Relaxed point defects in Ag2AlBS4 (I-4)

Each is one defect in a periodic cell, named by the atoms that it adds and removes. Nearby atoms may have rearranged, and its site needn't be the most stable one. Unless it was free, the lattice is the bulk crystal's, which may come from another functional.

One interstitial F atom (Ag12Al6B6FS24, charge -1), loosely relaxed in r2SCAN:
49
Lattice="-8.3845 2.7948 -4.7732 -2.7948 8.3845 4.7732 2.7948 8.3845 -4.7732" pbc="T T T"
Ag -5.664 14.006 -7.181
B -2.797 11.151 -7.138
Ag -5.633 8.456 -6.657
S -7.159 12.224 -6.07
S -7.248 6.468 -5.894
S -3.985 10.174 -5.944
Ag -8.207 14.13 -4.959
Ag -8.272 8.54 -4.95
Ag -2.702 8.234 -4.802
Al -5.627 11.196 -4.768
Ag -8.372 19.512 -4.772
Al -5.593 5.524 -4.733
Al -5.635 16.728 -4.732
S -4.612 7.156 -3.489
S -1.039 9.686 -3.529
S -4.594 12.758 -3.522
S -6.627 3.977 -3.442
S 1.005 7.242 -3.433
S -6.653 9.671 -3.433
S -6.571 15.232 -3.327
B -0.025 8.463 -2.452
Ag -2.959 11.065 -2.535
Ag -2.776 5.636 -2.417
B -5.639 8.384 -2.388
Ag -8.529 11.204 -2.328
B -5.535 13.954 -2.327
Ag -2.89 16.624 -2.317
S -1.305 12.858 -1.672
S -1.278 7.458 -1.351
S -1.285 1.666 -1.34
S -4.338 3.819 -1.322
S -6.878 7.358 -1.303
S -9.988 9.312 -1.3
S -4.412 9.398 -1.274
S -6.836 12.92 -1.272
S -4.232 14.804 -1.16
Al -2.766 2.796 -0.061
Ag -5.581 5.605 -0.022
Al -2.791 8.449 -0.012
Ag -5.619 11.172 0.065
Al -2.447 13.744 0.158
F -1.088 13.064 1.03
S -1.7 4.413 1.109
S -3.791 6.863 1.217
S -1.754 10.001 1.239
S -7.385 9.895 1.324
S -3.857 12.378 1.349
B -2.804 5.538 2.237
B -2.845 11.117 2.393

One interstitial F atom (Ag12Al6B6FS24, charge +1), loosely relaxed in r2SCAN:
49
Lattice="-8.3845 2.7948 -4.7732 -2.7948 8.3845 4.7732 2.7948 8.3845 -4.7732" pbc="T T T"
Ag -5.854 8.021 -7.322
B -2.905 10.914 -7.291
Ag -5.655 13.97 -7.198
S -4.086 9.739 -6.398
S -7.009 12.163 -5.998
S -7.306 6.606 -5.869
Al -5.265 11.042 -5.029
Al -5.633 16.787 -4.794
Ag -2.753 8.364 -4.712
Al 0.017 11.12 -4.657
Al -5.701 5.586 -4.648
Ag -8.272 8.558 -4.556
S -3.284 12.25 -4.491
S -6.675 3.931 -3.452
S 1.048 7.097 -3.464
S -6.384 9.823 -3.474
S -6.626 15.186 -3.539
S -4.587 7.147 -3.425
S -0.939 9.529 -3.411
F -5.194 12.923 -3.072
Ag -2.628 5.896 -2.539
B -5.531 8.485 -2.399
Ag -8.385 11.151 -2.37
B -0.015 13.98 -2.359
Ag -2.874 16.703 -2.392
B 0.114 8.339 -2.314
B -5.745 13.978 -2.319
Ag -2.667 11.022 -2.218
S -6.951 7.504 -1.474
S -1.38 1.779 -1.348
S -9.985 9.438 -1.269
S -1.272 12.972 -1.29
S -4.39 14.955 -1.303
S -4.621 3.538 -1.152
S -1.138 7.414 -1.166
S -4.324 9.438 -1.21
S -6.987 13.016 -1.201
Ag -5.564 11.314 -0.053
Ag -0.109 0.07 -0.044
Ag -0.033 11.137 -0.037
Al -2.828 13.979 0.008
Al -2.72 8.47 0.058
Ag -5.741 6.315 0.197
S -7.288 9.937 1.177
S -1.805 4.394 1.276
S -3.727 6.909 1.332
S -1.786 10.032 1.384
S -3.866 12.477 1.359
B -2.871 11.215 2.466

One interstitial F atom (Ag12Al6B6FS24, atomic moments summing to 0.8 μB), loosely relaxed in r2SCAN:
49
Lattice="-8.3845 2.7948 -4.7732 -2.7948 8.3845 4.7732 2.7948 8.3845 -4.7732" pbc="T T T"
B -2.805 11.147 -7.15
Ag -5.618 8.486 -6.726
S -7.158 12.256 -6.049
S -7.225 6.489 -5.93
S -3.995 10.167 -5.945
Ag -8.266 8.52 -4.943
Ag -8.262 14.095 -4.886
Ag -2.702 8.247 -4.776
Al -5.63 11.206 -4.753
Ag -8.371 19.508 -4.784
Al -5.596 5.528 -4.733
Al -5.639 16.717 -4.741
S -4.613 7.16 -3.491
S -1.032 9.67 -3.505
S -4.582 12.764 -3.485
S -6.633 3.978 -3.448
S 1.001 7.273 -3.424
S -6.658 9.674 -3.436
S -6.579 15.208 -3.321
Ag -2.906 11.103 -2.582
Ag -8.442 5.628 -2.423
Ag -2.789 5.622 -2.421
B -5.634 8.392 -2.395
B -0.025 8.469 -2.394
Ag -8.506 11.184 -2.318
B -5.538 13.953 -2.288
Ag -2.883 16.648 -2.333
S -1.296 12.821 -1.67
S -1.271 1.666 -1.334
S -4.351 3.804 -1.318
S -6.865 7.368 -1.303
S -1.27 7.44 -1.332
S -10.018 9.293 -1.299
S -4.385 9.425 -1.316
S -6.824 12.91 -1.248
S -4.231 14.831 -1.152
Al -2.759 2.795 -0.067
Ag -5.597 5.597 -0.049
Al -2.798 8.438 -0.014
Ag -5.614 11.137 0.065
Al -2.489 13.764 0.151
F -1.083 13.121 0.981
S -1.7 4.404 1.107
S -3.811 6.848 1.211
S -7.399 9.887 1.318
S -1.758 9.977 1.259
S -3.862 12.37 1.346
B -2.806 5.528 2.217
B -2.836 11.123 2.395
